Relaxed structures from a DFT study of Ti(OMe)4 adsorbed on Ir(111), with a quarter layer of O in fcc hollows (2×2)

They can include metastable forms and reference structures, such as a clean host or a free molecule. Learned potentials proposed many of the starting structures, and made any amorphous part.

A slab (C4H12Ir64O8Ti), relaxed in r2SCAN+rVV10 with the first 32 atoms held:
89
Lattice="10.8437 0 0 -5.4218 9.3909 0 0 0 32" pbc="T T F"
Ir 0 1.565 5
Ir 2.711 1.565 5
Ir 5.422 1.565 5
Ir 8.133 1.565 5
Ir -1.355 3.913 5
Ir 1.355 3.913 5
Ir 4.066 3.913 5
Ir 6.777 3.913 5
Ir -2.711 6.261 5
Ir 0 6.261 5
Ir 2.711 6.261 5
Ir 5.422 6.261 5
Ir -4.066 8.608 5
Ir -1.355 8.608 5
Ir 1.355 8.608 5
Ir 4.066 8.608 5
Ir 1.355 0.783 7.213
Ir 4.066 0.783 7.213
Ir 6.777 0.783 7.213
Ir 9.488 0.783 7.213
Ir 0 3.13 7.213
Ir 2.711 3.13 7.213
Ir 5.422 3.13 7.213
Ir 8.133 3.13 7.213
Ir -1.355 5.478 7.213
Ir 1.355 5.478 7.213
Ir 4.066 5.478 7.213
Ir 6.777 5.478 7.213
Ir -2.711 7.826 7.213
Ir 0 7.826 7.213
Ir 2.711 7.826 7.213
Ir 5.422 7.826 7.213
Ir 1.354 2.335 9.4
Ir 6.788 2.348 9.404
Ir -1.348 2.368 9.412
Ir 4.073 2.351 9.37
Ir -2.681 4.687 9.41
Ir 2.711 4.698 9.419
Ir 5.425 4.693 9.374
Ir -1.353 7.033 9.417
Ir 1.357 7.04 9.425
Ir 4.059 7.038 9.434
Ir 6.777 7.034 9.367
Ir -2.714 9.386 9.362
Ir 0.009 9.388 9.371
Ir 2.712 9.386 9.38
Ir 5.421 9.386 9.364
Ir 0.014 4.696 9.458
Ir 4.088 3.913 11.543
Ir 0.028 1.526 11.59
Ir 2.701 1.535 11.58
Ir 5.475 1.595 11.63
Ir 8.091 1.596 11.637
Ir 1.42 3.838 11.563
Ir 6.787 3.859 11.632
Ir -2.711 6.302 11.604
Ir -0.032 6.341 11.611
Ir 5.394 6.29 11.612
Ir -4.069 8.601 11.553
Ir -1.386 8.6 11.579
Ir 1.371 8.614 11.553
Ir 4.078 8.572 11.628
Ir -1.314 3.916 11.665
Ir 2.718 6.252 11.655
O 4.083 0.792 12.879
O 9.477 0.787 12.889
O 6.762 5.472 12.876
O 1.658 3.5 13.519
O -0.974 3.982 13.737
O -0.146 6.518 13.697
O 2.455 6.065 13.774
H 1.037 8.226 13.942
H 4.019 4.76 14.237
Ti 0.809 4.873 14.21
H 4.396 6.5 14.338
H 7.994 3.424 14.397
C 0.167 7.717 14.394
H -0.694 8.387 14.374
C 3.623 5.748 14.519
C -2.058 4.135 14.648
H -2.464 5.149 14.61
H 0.423 7.462 15.428
H 3.363 5.74 15.582
H -1.684 3.923 15.654
O 0.91 4.704 15.995
H 1.947 2.964 16.413
C 1.404 3.766 16.921
H 0.573 3.332 17.483
H 2.075 4.266 17.625

A slab (C4H12Ir64O8Ti), relaxed in r2SCAN+rVV10 with the first 32 atoms held:
89
Lattice="10.8437 0 0 -5.4218 9.3909 0 0 0 32" pbc="T T F"
Ir 0 1.565 5
Ir 2.711 1.565 5
Ir 5.422 1.565 5
Ir 8.133 1.565 5
Ir -1.355 3.913 5
Ir 1.355 3.913 5
Ir 4.066 3.913 5
Ir 6.777 3.913 5
Ir -2.711 6.261 5
Ir 0 6.261 5
Ir 2.711 6.261 5
Ir 5.422 6.261 5
Ir -4.066 8.608 5
Ir -1.355 8.608 5
Ir 1.355 8.608 5
Ir 4.066 8.608 5
Ir 1.355 0.783 7.213
Ir 4.066 0.783 7.213
Ir 6.777 0.783 7.213
Ir 9.488 0.783 7.213
Ir 0 3.13 7.213
Ir 2.711 3.13 7.213
Ir 5.422 3.13 7.213
Ir 8.133 3.13 7.213
Ir -1.355 5.478 7.213
Ir 1.355 5.478 7.213
Ir 4.066 5.478 7.213
Ir 6.777 5.478 7.213
Ir -2.711 7.826 7.213
Ir 0 7.826 7.213
Ir 2.711 7.826 7.213
Ir 5.422 7.826 7.213
Ir -1.355 2.347 9.374
Ir 1.365 2.339 9.402
Ir 6.773 2.348 9.408
Ir 4.064 2.372 9.416
Ir -2.705 4.691 9.374
Ir 0.005 4.689 9.423
Ir 5.398 4.685 9.414
Ir -4.056 7.038 9.365
Ir -1.341 7.031 9.443
Ir 1.358 7.039 9.435
Ir 4.077 7.04 9.407
Ir -5.411 9.389 9.358
Ir -2.701 9.385 9.366
Ir 0.004 9.388 9.374
Ir 2.709 9.389 9.372
Ir 2.701 4.705 9.458
Ir -1.373 3.913 11.543
Ir 1.351 8.621 11.547
Ir 0.022 1.533 11.585
Ir 2.688 1.534 11.589
Ir 5.459 1.588 11.632
Ir 8.08 1.595 11.643
Ir 1.301 3.844 11.563
Ir 6.773 3.865 11.634
Ir -2.688 6.279 11.62
Ir 2.754 6.343 11.609
Ir 5.437 6.293 11.585
Ir -4.059 8.601 11.557
Ir -1.367 8.574 11.614
Ir 4.096 8.609 11.574
Ir 4.041 3.926 11.679
Ir 0.007 6.263 11.656
O 4.073 0.776 12.894
O 9.481 0.794 12.883
O 6.782 5.465 12.897
O 1.059 3.542 13.515
O 3.735 4.108 13.746
O 2.78 6.593 13.694
O 0.227 6.06 13.756
Ti 1.893 4.918 14.214
H 0.689 8.04 14.231
H 4.789 6.439 14.253
H 4.077 8.079 14.304
H -1.02 7.57 14.406
H 5.63 3.688 14.458
C 3.889 7.018 14.484
C 0.011 7.229 14.533
H 4.454 2.353 14.6
C 4.587 3.436 14.669
H 3.62 6.872 15.536
H 0.192 6.985 15.585
H 4.332 3.776 15.677
O 1.829 4.756 16
H 0.787 3.02 16.429
C 1.284 3.853 16.935
H 2.082 3.462 17.572
H 0.558 4.374 17.565

A slab (C4H12Ir64O8Ti), relaxed in r2SCAN+rVV10 with the first 32 atoms held:
89
Lattice="10.8437 0 0 -5.4218 9.3909 0 0 0 32" pbc="T T F"
Ir 0 1.565 5
Ir 2.711 1.565 5
Ir 5.422 1.565 5
Ir 8.133 1.565 5
Ir -1.355 3.913 5
Ir 1.355 3.913 5
Ir 4.066 3.913 5
Ir 6.777 3.913 5
Ir -2.711 6.261 5
Ir 0 6.261 5
Ir 2.711 6.261 5
Ir 5.422 6.261 5
Ir -4.066 8.608 5
Ir -1.355 8.608 5
Ir 1.355 8.608 5
Ir 4.066 8.608 5
Ir 1.355 0.783 7.213
Ir 4.066 0.783 7.213
Ir 6.777 0.783 7.213
Ir 9.488 0.783 7.213
Ir 0 3.13 7.213
Ir 2.711 3.13 7.213
Ir 5.422 3.13 7.213
Ir 8.133 3.13 7.213
Ir -1.355 5.478 7.213
Ir 1.355 5.478 7.213
Ir 4.066 5.478 7.213
Ir 6.777 5.478 7.213
Ir -2.711 7.826 7.213
Ir 0 7.826 7.213
Ir 2.711 7.826 7.213
Ir 5.422 7.826 7.213
Ir 10.84 0.002 9.373
Ir 1.354 2.347 9.408
Ir 4.074 2.346 9.384
Ir 6.783 2.345 9.412
Ir -1.356 2.372 9.428
Ir -2.697 4.685 9.403
Ir 0.004 4.684 9.37
Ir 2.724 4.688 9.374
Ir 5.427 4.69 9.384
Ir -4.065 7.046 9.375
Ir -1.353 7.042 9.385
Ir 1.368 7.045 9.369
Ir 4.066 7.045 9.408
Ir -2.712 9.389 9.375
Ir 0.016 9.384 9.403
Ir 2.69 9.379 9.428
Ir -0.082 6.308 11.515
Ir 0.045 1.591 11.639
Ir 2.662 1.593 11.64
Ir 5.472 1.597 11.64
Ir 8.083 1.594 11.638
Ir 1.381 3.833 11.597
Ir 4.071 3.911 11.559
Ir 6.775 3.853 11.64
Ir -2.699 6.317 11.604
Ir 2.793 6.279 11.597
Ir 5.373 6.29 11.64
Ir -4.083 8.618 11.558
Ir -1.399 8.569 11.605
Ir 4.066 8.557 11.639
Ir -1.328 3.958 11.669
Ir 1.33 8.562 11.669
O 1.339 5.488 12.837
O 4.061 0.776 12.862
O 9.492 0.78 12.872
O 6.78 5.486 12.862
O -1 4.498 13.7
O 1.025 8.009 13.7
Ti -0.063 6.296 14.165
H 7.651 0.05 14.577
H 5.897 0.39 14.636
H 9.211 2.74 14.581
H 8.036 4.085 14.638
C -1.748 3.82 14.706
H -3.482 7.229 14.674
H -2.598 8.775 14.67
C 1.237 8.998 14.704
O -1.452 7.094 14.929
H 2.135 4.115 15.08
H 2.957 5.689 15.089
C -2.654 7.782 15.129
C 2.192 5.084 15.588
O 0.943 5.738 15.553
H -1.361 4.115 15.685
H 1.178 8.515 15.684
H -2.837 7.89 16.201
H 2.481 4.927 16.63

A slab (Ir64O4), relaxed in r2SCAN+rVV10 with the first 32 atoms held:
68
Lattice="10.8437 0 0 -5.4218 9.3909 0 0 0 25" pbc="T T F"
Ir 0 1.565 5
Ir 2.711 1.565 5
Ir 5.422 1.565 5
Ir 8.133 1.565 5
Ir -1.355 3.913 5
Ir 1.355 3.913 5
Ir 4.066 3.913 5
Ir 6.777 3.913 5
Ir -2.711 6.261 5
Ir 0 6.261 5
Ir 2.711 6.261 5
Ir 5.422 6.261 5
Ir -4.066 8.608 5
Ir -1.355 8.608 5
Ir 1.355 8.608 5
Ir 4.066 8.608 5
Ir 1.355 0.783 7.213
Ir 4.066 0.783 7.213
Ir 6.777 0.783 7.213
Ir 9.488 0.783 7.213
Ir 0 3.13 7.213
Ir 2.711 3.13 7.213
Ir 5.422 3.13 7.213
Ir 8.133 3.13 7.213
Ir -1.355 5.478 7.213
Ir 1.355 5.478 7.213
Ir 4.066 5.478 7.213
Ir 6.777 5.478 7.213
Ir -2.711 7.826 7.213
Ir 0 7.826 7.213
Ir 2.711 7.826 7.213
Ir 5.422 7.826 7.213
Ir 2.715 0.014 9.413
Ir -1.355 2.346 9.381
Ir 1.357 2.333 9.412
Ir 4.074 2.349 9.376
Ir 6.782 2.345 9.404
Ir -2.707 4.692 9.381
Ir 0.015 4.68 9.398
Ir 2.721 4.691 9.371
Ir 5.411 4.686 9.409
Ir -4.06 7.042 9.38
Ir -1.365 7.047 9.401
Ir 1.362 7.048 9.383
Ir 4.081 7.047 9.403
Ir -5.412 9.386 9.378
Ir 0.008 9.39 9.38
Ir 2.713 9.39 9.381
Ir 2.715 6.308 11.55
Ir -0.023 1.556 11.614
Ir 5.504 1.573 11.636
Ir 8.089 1.588 11.637
Ir 6.773 3.846 11.629
Ir -1.316 3.932 11.557
Ir 1.32 3.934 11.614
Ir 4.039 3.926 11.619
Ir -2.664 6.291 11.63
Ir -0.001 6.253 11.551
Ir 5.369 6.279 11.625
Ir -1.348 8.53 11.623
Ir -4.063 8.607 11.567
Ir 1.357 8.565 11.559
Ir 4.08 8.558 11.636
Ir 2.632 1.557 11.692
O 4.132 0.746 12.847
O 6.783 5.465 12.847
O 9.458 0.769 12.893
O 2.684 3.208 12.929

The free adsorbate (C4H12O4Ti), relaxed in r2SCAN+rVV10:
21
C4H12O4Ti
Ti -0.001 0.004 0.007
C 0.518 -1.409 2.64
O 0.638 -0.444 1.633
H 0.036 -0.975 3.522
H -0.077 -2.264 2.301
H 1.51 -1.768 2.931
C -0.831 2.89 -0.417
O -0.879 1.578 0.07
H -1.806 3.169 -0.828
H -0.079 2.993 -1.207
H -0.587 3.584 0.392
C 2.77 0.002 -1.239
O 1.383 0.162 -1.138
H 3.005 -0.86 -1.872
H 3.224 -0.152 -0.254
H 3.215 0.893 -1.692
C -2.456 -1.484 -0.986
O -1.147 -1.279 -0.535
H -3.067 -0.585 -0.854
H -2.917 -2.304 -0.427
H -2.451 -1.751 -2.048

A slab (C4H12Ir64O8Ti), relaxed in rev-vdW-DF2 with the first 32 atoms held:
89
Lattice="10.9141 0 0 -5.4571 9.4519 0 0 0 32.208" pbc="T T F"
Ir 0 1.575 5.032
Ir 2.729 1.575 5.032
Ir 5.457 1.575 5.032
Ir 8.186 1.575 5.032
Ir -1.364 3.938 5.032
Ir 1.364 3.938 5.032
Ir 4.092 3.938 5.032
Ir 6.821 3.938 5.032
Ir -2.729 6.302 5.032
Ir 0 6.302 5.032
Ir 2.729 6.302 5.032
Ir 5.457 6.302 5.032
Ir -4.092 8.664 5.032
Ir -1.364 8.664 5.032
Ir 1.364 8.664 5.032
Ir 4.092 8.664 5.032
Ir 1.364 0.788 7.26
Ir 4.092 0.788 7.26
Ir 6.821 0.788 7.26
Ir 9.55 0.788 7.26
Ir 0 3.15 7.26
Ir 2.729 3.15 7.26
Ir 5.457 3.15 7.26
Ir 8.186 3.15 7.26
Ir -1.364 5.514 7.26
Ir 1.364 5.514 7.26
Ir 4.092 5.514 7.26
Ir 6.821 5.514 7.26
Ir -2.729 7.877 7.26
Ir 0 7.877 7.26
Ir 2.729 7.877 7.26
Ir 5.457 7.877 7.26
Ir 4.099 2.365 9.431
Ir 5.46 4.724 9.435
Ir 6.82 7.08 9.429
Ir -2.732 9.448 9.423
Ir 0.008 9.45 9.432
Ir 2.73 9.448 9.439
Ir 5.454 9.448 9.426
Ir -1.357 2.385 9.473
Ir 1.362 2.351 9.465
Ir 6.831 2.363 9.47
Ir -2.698 4.717 9.471
Ir 0.014 4.727 9.521
Ir 2.725 4.729 9.481
Ir -1.363 7.08 9.48
Ir 1.364 7.084 9.486
Ir 4.084 7.083 9.5
Ir 1.428 3.866 11.642
Ir 4.116 3.939 11.616
Ir -4.097 8.658 11.628
Ir -1.394 8.66 11.649
Ir 1.379 8.671 11.624
Ir 0.026 1.535 11.662
Ir 2.721 1.545 11.653
Ir 5.507 1.604 11.702
Ir 8.145 1.602 11.708
Ir -1.326 3.941 11.739
Ir 6.828 3.888 11.702
Ir -2.733 6.343 11.674
Ir 2.733 6.293 11.733
Ir 5.433 6.327 11.684
Ir -0.033 6.384 11.692
Ir 4.103 8.63 11.699
O 4.11 0.798 12.968
O 9.538 0.792 12.978
O 6.81 5.508 12.966
O 1.663 3.526 13.604
O -0.985 4.001 13.823
O -0.163 6.553 13.791
O 2.457 6.112 13.866
H 1.006 8.276 14.078
Ti 0.806 4.905 14.301
H 4.048 4.836 14.372
H 4.397 6.597 14.438
H 8.077 3.345 14.494
C 0.124 7.755 14.509
H -0.749 8.423 14.471
C 3.63 5.83 14.63
C -2.074 4.098 14.745
H -2.532 5.099 14.717
H 0.352 7.489 15.555
H 3.358 5.843 15.7
H -1.68 3.896 15.755
O 0.91 4.718 16.091
H 1.908 2.947 16.528
C 1.382 3.774 17.032
H 0.533 3.365 17.603
H 2.071 4.267 17.736

A slab (C4H12Ir64O8Ti), relaxed in vdW-DF2 with the first 32 atoms held:
89
Lattice="11.2731 0 0 -5.6365 9.7628 0 0 0 33.2672" pbc="T T F"
Ir 0 1.627 5.198
Ir 2.818 1.627 5.198
Ir 5.637 1.627 5.198
Ir 8.455 1.627 5.198
Ir -1.409 4.068 5.198
Ir 1.409 4.068 5.198
Ir 4.227 4.068 5.198
Ir 7.045 4.068 5.198
Ir -2.818 6.509 5.198
Ir 0 6.509 5.198
Ir 2.818 6.509 5.198
Ir 5.637 6.509 5.198
Ir -4.227 8.949 5.198
Ir -1.409 8.949 5.198
Ir 1.409 8.949 5.198
Ir 4.227 8.949 5.198
Ir 1.409 0.814 7.499
Ir 4.227 0.814 7.499
Ir 7.045 0.814 7.499
Ir 9.864 0.814 7.499
Ir 0 3.254 7.499
Ir 2.818 3.254 7.499
Ir 5.637 3.254 7.499
Ir 8.455 3.254 7.499
Ir -1.409 5.695 7.499
Ir 1.409 5.695 7.499
Ir 4.227 5.695 7.499
Ir 7.045 5.695 7.499
Ir -2.818 8.136 7.499
Ir 0 8.136 7.499
Ir 2.818 8.136 7.499
Ir 5.637 8.136 7.499
Ir 4.234 2.442 9.731
Ir 5.639 4.881 9.736
Ir 7.042 7.31 9.73
Ir -2.824 9.76 9.719
Ir 0.009 9.761 9.73
Ir 2.821 9.762 9.738
Ir 5.633 9.761 9.725
Ir 1.403 2.431 9.769
Ir 7.055 2.444 9.774
Ir -1.404 2.466 9.786
Ir -2.785 4.872 9.778
Ir 0.014 4.885 9.834
Ir 2.813 4.883 9.787
Ir -1.41 7.314 9.782
Ir 1.403 7.318 9.792
Ir 4.211 7.316 9.812
Ir 2.773 1.596 12.045
Ir 1.483 3.985 12.012
Ir 4.252 4.071 11.983
Ir -4.238 8.937 12.001
Ir -1.457 8.92 12.04
Ir 1.43 8.96 11.99
Ir 0.071 1.594 12.058
Ir 5.718 1.674 12.121
Ir 8.367 1.68 12.118
Ir 7.049 3.969 12.113
Ir -1.363 4.073 12.132
Ir 2.818 6.502 12.135
Ir -2.787 6.586 12.07
Ir -0.041 6.62 12.074
Ir 5.561 6.564 12.092
Ir 4.235 8.862 12.112
O 4.246 0.825 13.318
O 9.841 0.818 13.304
O 7.033 5.684 13.286
O 1.668 3.702 14.039
O -1.011 4.151 14.292
O -0.175 6.737 14.261
O 2.49 6.316 14.357
H 0.94 8.47 14.722
Ti 0.817 5.078 14.794
H -0.835 8.602 14.921
H 8.405 3.516 15.003
H 4.11 5.105 14.967
H 4.413 6.864 14.964
C 0.031 7.95 15.041
H -2.588 5.273 15.132
C -2.125 4.287 15.217
C 3.671 6.09 15.171
H 0.132 7.659 16.09
H -1.736 4.146 16.229
H 3.374 6.145 16.222
O 0.91 4.898 16.611
H 1.824 3.063 17.022
C 1.402 3.923 17.548
H 0.577 3.593 18.184
H 2.171 4.384 18.172
